Relaxed structures from a DFT study of gaseous Zr(NH2)(NMe2)2; name: amidobis(dimethylamido)zirconium

They can include metastable forms and fragments. An ion may have rearranged or come apart. Learned potentials proposed many of the starting structures.

The neutral form of Zr(NH2)(NMe2)2 (4 C, 14 H, 3 N and 1 Zr atoms, doublet), relaxed in ωB97X-D3(BJ):
22
pbc="F F F"
Zr 0.003 0.184 0.703
N 0.014 0.704 2.693
H 0.423 1.54 3.093
H -0.388 0.172 3.456
C 1.469 2.649 -0.114
N 0.879 1.434 -0.641
C 1.018 1.311 -2.075
H 1.341 2.699 0.983
H 2.557 2.706 -0.316
H 0.998 3.558 -0.537
H 0.556 0.375 -2.43
H 2.08 1.295 -2.387
H 0.525 2.147 -2.61
C -1.024 -2.163 -1.156
N -0.881 -1.562 0.151
C -1.474 -2.355 1.211
H -0.561 -1.527 -1.928
H -2.088 -2.299 -1.434
H -0.536 -3.156 -1.209
H -2.562 -2.503 1.063
H -1.345 -1.854 2.189
H -1.004 -3.354 1.295

The cation of Zr(NH2)(NMe2)2 (4 C, 14 H, 3 N and 1 Zr atoms, charge +1, singlet), relaxed in ωB97X-D3(BJ):
22
pbc="F F F"
Zr 0.092 0.01 0.731
N 0.329 -0.757 2.571
H 1.211 -0.99 3.016
H -0.41 -1 3.222
C 2.971 -0.131 0.207
N 1.682 0.135 -0.433
C 1.788 0.455 -1.852
H 3.641 0.742 0.131
H 2.835 -0.353 1.281
H 3.472 -1 -0.251
H 0.794 0.657 -2.28
H 2.235 -0.384 -2.411
H 2.415 1.349 -2.007
C -2.201 0.435 -1.348
N -1.738 0.121 -0.002
C -2.821 -0.155 0.943
H -2.768 -0.41 -1.775
H -1.35 0.643 -2.014
H -2.855 1.323 -1.341
H -3.495 0.713 1.039
H -2.416 -0.372 1.948
H -3.413 -1.03 0.628

The anion of Zr(NH2)(NMe2)2 (4 C, 14 H, 3 N and 1 Zr atoms, charge -1, singlet), relaxed in ωB97X-D3(BJ):
22
pbc="F F F"
Zr 0.058 -0.004 0.908
N 0.119 0.193 2.98
H 0.282 -0.595 3.598
H -0.004 1.039 3.522
C 1.862 -0.252 -1.579
N 1.76 0.295 -0.249
C 2.952 1.002 0.145
H 2.732 -0.935 -1.688
H 0.965 -0.848 -1.825
H 1.966 0.538 -2.358
H 2.839 1.406 1.164
H 3.175 1.86 -0.528
H 3.85 0.344 0.143
C -2.946 -0.815 0.583
N -1.749 -0.341 -0.065
C -1.959 -0.071 -1.465
H -3.777 -0.076 0.522
H -2.755 -1.009 1.651
H -3.319 -1.764 0.138
H -2.229 -0.987 -2.04
H -1.05 0.353 -1.924
H -2.773 0.669 -1.632
